Relaxed structures from a DFT study of Ru(CH2C(CH)CH2)(C6H6) adsorbed on Ru(0001)

They can include metastable forms and reference structures, such as a clean host or a free molecule. Learned potentials proposed many of the starting structures, and made any amorphous part.

A slab (C10H11Ru101), relaxed in rev-vdW-DF2 with the first 50 atoms held:
122
Lattice="13.5531 0 0 -6.7765 11.7373 0 0 0 25" pbc="T T F"
Ru 0 1.565 6
Ru 2.711 1.565 6
Ru 5.421 1.565 6
Ru 8.132 1.565 6
Ru 10.842 1.565 6
Ru -1.355 3.912 6
Ru 1.355 3.912 6
Ru 4.066 3.912 6
Ru 6.777 3.912 6
Ru 9.487 3.912 6
Ru -2.711 6.26 6
Ru 0 6.26 6
Ru 2.711 6.26 6
Ru 5.421 6.26 6
Ru 8.132 6.26 6
Ru -4.066 8.607 6
Ru -1.355 8.607 6
Ru 1.355 8.607 6
Ru 4.066 8.607 6
Ru 6.776 8.607 6
Ru -5.421 10.955 6
Ru -2.711 10.955 6
Ru 0 10.955 6
Ru 2.711 10.955 6
Ru 5.421 10.955 6
Ru 1.355 0.782 8.138
Ru 4.066 0.782 8.138
Ru 6.777 0.782 8.138
Ru 9.487 0.782 8.138
Ru 12.198 0.782 8.138
Ru 0 3.13 8.138
Ru 2.711 3.13 8.138
Ru 5.421 3.13 8.138
Ru 8.132 3.13 8.138
Ru 10.843 3.13 8.138
Ru -1.355 5.477 8.138
Ru 1.355 5.477 8.138
Ru 4.066 5.477 8.138
Ru 6.777 5.477 8.138
Ru 9.487 5.477 8.138
Ru -2.711 7.825 8.138
Ru 0 7.825 8.138
Ru 2.711 7.825 8.138
Ru 5.421 7.825 8.138
Ru 8.132 7.825 8.138
Ru -4.066 10.172 8.138
Ru -1.355 10.172 8.138
Ru 1.355 10.172 8.138
Ru 4.066 10.172 8.138
Ru 6.777 10.172 8.138
Ru 0.002 1.569 10.278
Ru 2.707 1.565 10.267
Ru 5.419 1.561 10.27
Ru 8.136 1.567 10.277
Ru 10.844 1.562 10.277
Ru -1.351 3.912 10.267
Ru 1.352 3.912 10.274
Ru 4.06 3.916 10.26
Ru 6.774 3.892 10.251
Ru 9.485 3.918 10.275
Ru -2.709 6.261 10.265
Ru 0.004 6.26 10.281
Ru 2.706 6.263 10.278
Ru 5.426 6.258 10.281
Ru 8.117 6.251 10.275
Ru -4.073 8.606 10.272
Ru -1.349 8.614 10.28
Ru 1.357 8.611 10.273
Ru 4.065 8.611 10.283
Ru 6.778 8.609 10.271
Ru -5.423 10.958 10.27
Ru -2.712 10.957 10.278
Ru 0.003 10.952 10.282
Ru 2.712 10.954 10.272
Ru 5.421 10.958 10.282
Ru 1.358 0.784 12.343
Ru 4.056 0.781 12.334
Ru 9.496 0.789 12.341
Ru 12.2 0.786 12.345
Ru -0.001 3.135 12.348
Ru 2.715 3.129 12.334
Ru 5.339 3.1 12.343
Ru 10.849 3.109 12.332
Ru -1.328 5.477 12.33
Ru 1.358 5.473 12.345
Ru 4.03 5.49 12.338
Ru 0.005 7.826 12.341
Ru 2.718 7.823 12.343
Ru 5.387 7.842 12.33
Ru -2.66 7.852 12.319
Ru -4.051 10.192 12.335
Ru -1.361 10.181 12.342
Ru 1.366 10.175 12.341
Ru 4.067 10.173 12.346
Ru 6.765 10.195 12.335
Ru 6.775 0.773 12.354
Ru 8.213 3.088 12.386
Ru 6.747 5.474 12.421
Ru 9.53 5.497 12.368
Ru 8.148 7.857 12.381
Ru 6.722 3.617 14.437
C 7.023 5.678 14.44
C 9.577 5.663 14.528
C 8.314 6.37 14.502
C 8.288 7.82 14.556
H 6.675 0.51 14.847
H 9.551 4.636 14.898
H -3.12 6.243 14.891
H -4.358 8.307 14.933
H 7.367 8.266 14.948
H 6.224 6.228 14.964
H 4.466 1.654 15.143
C 6.624 1.483 15.354
C 5.371 2.126 15.532
H 8.785 1.657 15.593
C 7.817 2.123 15.785
C 5.278 3.349 16.248
H 4.31 3.827 16.399
C 7.736 3.348 16.487
C 6.466 3.954 16.707
H 8.642 3.847 16.828
H 6.42 4.925 17.202

A slab (C10H11Ru101), relaxed in rev-vdW-DF2 with the first 50 atoms held:
122
Lattice="13.5531 0 0 -6.7765 11.7373 0 0 0 25" pbc="T T F"
Ru 0 1.565 6
Ru 2.711 1.565 6
Ru 5.421 1.565 6
Ru 8.132 1.565 6
Ru 10.842 1.565 6
Ru -1.355 3.912 6
Ru 1.355 3.912 6
Ru 4.066 3.912 6
Ru 6.777 3.912 6
Ru 9.487 3.912 6
Ru -2.711 6.26 6
Ru 0 6.26 6
Ru 2.711 6.26 6
Ru 5.421 6.26 6
Ru 8.132 6.26 6
Ru -4.066 8.607 6
Ru -1.355 8.607 6
Ru 1.355 8.607 6
Ru 4.066 8.607 6
Ru 6.776 8.607 6
Ru -5.421 10.955 6
Ru -2.711 10.955 6
Ru 0 10.955 6
Ru 2.711 10.955 6
Ru 5.421 10.955 6
Ru 1.355 0.782 8.138
Ru 4.066 0.782 8.138
Ru 6.777 0.782 8.138
Ru 9.487 0.782 8.138
Ru 12.198 0.782 8.138
Ru 0 3.13 8.138
Ru 2.711 3.13 8.138
Ru 5.421 3.13 8.138
Ru 8.132 3.13 8.138
Ru 10.843 3.13 8.138
Ru -1.355 5.477 8.138
Ru 1.355 5.477 8.138
Ru 4.066 5.477 8.138
Ru 6.777 5.477 8.138
Ru 9.487 5.477 8.138
Ru -2.711 7.825 8.138
Ru 0 7.825 8.138
Ru 2.711 7.825 8.138
Ru 5.421 7.825 8.138
Ru 8.132 7.825 8.138
Ru -4.066 10.172 8.138
Ru -1.355 10.172 8.138
Ru 1.355 10.172 8.138
Ru 4.066 10.172 8.138
Ru 6.777 10.172 8.138
Ru 9.491 3.914 10.241
Ru 0.003 1.563 10.27
Ru 2.71 1.565 10.268
Ru 5.418 1.56 10.27
Ru 8.137 1.551 10.264
Ru 10.84 1.563 10.268
Ru -1.357 3.916 10.27
Ru 1.357 3.91 10.279
Ru 4.054 3.916 10.26
Ru 6.761 3.929 10.255
Ru -2.717 6.26 10.285
Ru 0 6.265 10.28
Ru 2.704 6.266 10.278
Ru 5.421 6.263 10.275
Ru 8.131 6.26 10.292
Ru -4.066 8.612 10.275
Ru -1.359 8.606 10.281
Ru 1.353 8.61 10.282
Ru 4.067 8.61 10.279
Ru 6.777 8.605 10.275
Ru -0.002 10.95 10.28
Ru -5.417 10.953 10.277
Ru -2.715 10.955 10.277
Ru 2.711 10.956 10.271
Ru 5.419 10.951 10.278
Ru 12.236 0.748 12.323
Ru 1.359 0.781 12.343
Ru 4.063 0.785 12.337
Ru 6.758 0.773 12.341
Ru 0.03 3.137 12.327
Ru 2.707 3.128 12.339
Ru 5.398 3.119 12.334
Ru 8.057 3.135 12.325
Ru -1.328 5.5 12.336
Ru 1.359 5.474 12.342
Ru 4.035 5.489 12.337
Ru -2.717 7.825 12.343
Ru 0 7.839 12.345
Ru 2.716 7.827 12.343
Ru 5.425 7.83 12.345
Ru 8.129 7.827 12.344
Ru -4.063 10.173 12.347
Ru -1.36 10.17 12.345
Ru 1.345 10.173 12.341
Ru 4.071 10.166 12.34
Ru 6.78 10.167 12.344
Ru 9.494 0.801 12.399
Ru 10.923 3.122 12.396
Ru 6.753 5.535 12.392
Ru 9.494 5.479 12.373
C 8.817 3.804 14.129
H 9.239 4.845 14.338
C 9.827 2.77 14.444
C 9.47 1.347 14.516
Ru 6.746 3.765 14.493
C 11.191 3.182 14.592
H 8.446 1.15 14.855
H -2.17 4.217 14.892
H 10.212 0.728 15.035
H 11.91 2.456 14.982
H 3.826 3.053 15.175
H 4.349 5.497 15.199
C 4.77 3.399 15.6
C 5.069 4.783 15.608
H 5.532 1.388 15.972
C 5.737 2.456 16.043
C 6.311 5.253 16.134
H 6.539 6.318 16.13
C 6.971 2.919 16.571
C 7.238 4.316 16.645
H 7.727 2.206 16.898
H 8.209 4.659 17.005

A slab (C10H11Ru101), relaxed in rev-vdW-DF2 with the first 50 atoms held:
122
Lattice="13.5531 0 0 -6.7765 11.7373 0 0 0 25" pbc="T T F"
Ru 0 1.565 6
Ru 2.711 1.565 6
Ru 5.421 1.565 6
Ru 8.132 1.565 6
Ru 10.842 1.565 6
Ru -1.355 3.912 6
Ru 1.355 3.912 6
Ru 4.066 3.912 6
Ru 6.777 3.912 6
Ru 9.487 3.912 6
Ru -2.711 6.26 6
Ru 0 6.26 6
Ru 2.711 6.26 6
Ru 5.421 6.26 6
Ru 8.132 6.26 6
Ru -4.066 8.607 6
Ru -1.355 8.607 6
Ru 1.355 8.607 6
Ru 4.066 8.607 6
Ru 6.776 8.607 6
Ru -5.421 10.955 6
Ru -2.711 10.955 6
Ru 0 10.955 6
Ru 2.711 10.955 6
Ru 5.421 10.955 6
Ru 1.355 0.782 8.138
Ru 4.066 0.782 8.138
Ru 6.777 0.782 8.138
Ru 9.487 0.782 8.138
Ru 12.198 0.782 8.138
Ru 0 3.13 8.138
Ru 2.711 3.13 8.138
Ru 5.421 3.13 8.138
Ru 8.132 3.13 8.138
Ru 10.843 3.13 8.138
Ru -1.355 5.477 8.138
Ru 1.355 5.477 8.138
Ru 4.066 5.477 8.138
Ru 6.777 5.477 8.138
Ru 9.487 5.477 8.138
Ru -2.711 7.825 8.138
Ru 0 7.825 8.138
Ru 2.711 7.825 8.138
Ru 5.421 7.825 8.138
Ru 8.132 7.825 8.138
Ru -4.066 10.172 8.138
Ru -1.355 10.172 8.138
Ru 1.355 10.172 8.138
Ru 4.066 10.172 8.138
Ru 6.777 10.172 8.138
Ru 0.002 1.569 10.278
Ru 2.707 1.565 10.268
Ru 5.419 1.562 10.271
Ru 8.136 1.567 10.277
Ru 10.844 1.562 10.277
Ru -1.351 3.912 10.267
Ru 1.352 3.912 10.274
Ru 4.06 3.916 10.261
Ru 6.774 3.892 10.251
Ru 9.486 3.918 10.274
Ru -2.709 6.261 10.265
Ru 0.004 6.26 10.281
Ru 2.706 6.263 10.278
Ru 5.426 6.258 10.281
Ru 8.117 6.251 10.275
Ru -4.072 8.606 10.272
Ru -1.348 8.614 10.28
Ru 1.357 8.611 10.274
Ru 4.065 8.611 10.283
Ru 6.778 8.609 10.271
Ru -5.423 10.958 10.27
Ru -2.712 10.957 10.278
Ru 0.003 10.952 10.282
Ru 2.712 10.954 10.272
Ru 5.421 10.958 10.282
Ru 1.358 0.784 12.343
Ru 4.055 0.781 12.335
Ru 9.497 0.788 12.341
Ru 12.2 0.785 12.345
Ru -0.001 3.135 12.348
Ru 2.715 3.129 12.334
Ru 5.338 3.099 12.345
Ru 10.849 3.109 12.332
Ru -1.327 5.477 12.33
Ru 1.359 5.473 12.345
Ru 4.03 5.491 12.338
Ru 0.005 7.826 12.341
Ru 2.718 7.823 12.343
Ru 5.388 7.842 12.33
Ru -2.66 7.852 12.319
Ru -4.051 10.192 12.335
Ru -1.361 10.181 12.342
Ru 1.366 10.174 12.341
Ru 4.067 10.172 12.346
Ru 6.766 10.195 12.335
Ru 6.775 0.773 12.355
Ru 8.216 3.087 12.384
Ru 6.748 5.473 12.421
Ru 9.53 5.497 12.368
Ru 8.147 7.856 12.381
Ru 6.733 3.604 14.434
C 7.024 5.667 14.441
C 9.577 5.663 14.527
C 8.312 6.364 14.501
C 8.28 7.815 14.556
H 6.655 0.492 14.835
H 9.557 4.636 14.898
H -3.122 6.247 14.89
H -4.368 8.304 14.935
H 7.357 8.257 14.947
H 6.223 6.211 14.968
H 4.464 1.662 15.156
C 6.622 1.464 15.345
C 5.378 2.122 15.538
H 8.786 1.613 15.56
C 7.827 2.09 15.764
C 5.307 3.342 16.261
H 4.347 3.83 16.424
C 7.767 3.312 16.473
C 6.508 3.932 16.709
H 8.683 3.798 16.807
H 6.479 4.9 17.21

A slab (C10H11Ru101), relaxed in rev-vdW-DF2 with the first 50 atoms held:
122
Lattice="13.5531 0 0 -6.7765 11.7373 0 0 0 25" pbc="T T F"
Ru 0 1.565 6
Ru 2.711 1.565 6
Ru 5.421 1.565 6
Ru 8.132 1.565 6
Ru 10.842 1.565 6
Ru -1.355 3.912 6
Ru 1.355 3.912 6
Ru 4.066 3.912 6
Ru 6.777 3.912 6
Ru 9.487 3.912 6
Ru -2.711 6.26 6
Ru 0 6.26 6
Ru 2.711 6.26 6
Ru 5.421 6.26 6
Ru 8.132 6.26 6
Ru -4.066 8.607 6
Ru -1.355 8.607 6
Ru 1.355 8.607 6
Ru 4.066 8.607 6
Ru 6.776 8.607 6
Ru -5.421 10.955 6
Ru -2.711 10.955 6
Ru 0 10.955 6
Ru 2.711 10.955 6
Ru 5.421 10.955 6
Ru 1.355 0.782 8.138
Ru 4.066 0.782 8.138
Ru 6.777 0.782 8.138
Ru 9.487 0.782 8.138
Ru 12.198 0.782 8.138
Ru 0 3.13 8.138
Ru 2.711 3.13 8.138
Ru 5.421 3.13 8.138
Ru 8.132 3.13 8.138
Ru 10.843 3.13 8.138
Ru -1.355 5.477 8.138
Ru 1.355 5.477 8.138
Ru 4.066 5.477 8.138
Ru 6.777 5.477 8.138
Ru 9.487 5.477 8.138
Ru -2.711 7.825 8.138
Ru 0 7.825 8.138
Ru 2.711 7.825 8.138
Ru 5.421 7.825 8.138
Ru 8.132 7.825 8.138
Ru -4.066 10.172 8.138
Ru -1.355 10.172 8.138
Ru 1.355 10.172 8.138
Ru 4.066 10.172 8.138
Ru 6.777 10.172 8.138
Ru -2.722 6.234 10.24
Ru -0.001 1.562 10.281
Ru 2.711 1.565 10.272
Ru 5.419 1.569 10.272
Ru 8.133 1.569 10.266
Ru 10.843 1.57 10.278
Ru -1.351 3.911 10.277
Ru 1.358 3.916 10.268
Ru 4.066 3.912 10.266
Ru 6.778 3.91 10.281
Ru 9.483 3.909 10.275
Ru 0 6.276 10.277
Ru 2.706 6.262 10.267
Ru 5.424 6.261 10.271
Ru 8.127 6.253 10.267
Ru -4.083 8.61 10.255
Ru -1.357 8.605 10.296
Ru 1.353 8.609 10.254
Ru 4.074 8.611 10.272
Ru 6.773 8.603 10.277
Ru -2.701 10.941 10.29
Ru -5.413 10.955 10.287
Ru 0.008 10.958 10.26
Ru 2.715 10.955 10.275
Ru 5.414 10.963 10.281
Ru 1.354 0.838 12.325
Ru 4.079 0.815 12.34
Ru 6.775 0.778 12.332
Ru 9.484 0.782 12.334
Ru 12.187 0.797 12.343
Ru -0.004 3.102 12.332
Ru 2.73 3.114 12.333
Ru 5.414 3.134 12.34
Ru 8.13 3.128 12.344
Ru 10.844 3.138 12.337
Ru 9.481 5.435 12.331
Ru 4.102 5.469 12.323
Ru 6.758 5.461 12.336
Ru -2.845 7.732 12.318
Ru 5.379 7.809 12.325
Ru 1.361 10.21 12.327
Ru 4.079 10.188 12.333
Ru 1.379 5.427 12.377
Ru -1.383 5.464 12.354
Ru 8.115 7.794 12.383
Ru 2.736 7.854 12.357
Ru 6.758 10.198 12.361
Ru -1.31 10.329 12.386
Ru 0.072 7.79 12.517
Ru -4.073 10.216 12.47
Ru -1.925 8.641 14.19
C -0.786 6.956 14.344
C 1.434 8.04 14.324
C -5.487 9.637 14.319
H 7.079 10.19 14.375
C 1.302 5.523 14.544
H -1.348 5.99 14.499
C 0.646 6.825 14.495
H 2.543 7.88 14.453
C 8.02 8.212 14.618
H 7.038 7.736 14.721
C -4.334 10.416 14.704
H 1.121 8.959 14.829
H 0.678 4.711 14.935
H -4.477 11.49 14.854
H 2.31 5.524 14.975
C 9.089 7.629 15.347
C -3.256 9.789 15.459
H 9.004 6.578 15.638
C -3.38 8.392 15.834
H -2.637 10.454 16.07
H -2.782 7.984 16.652
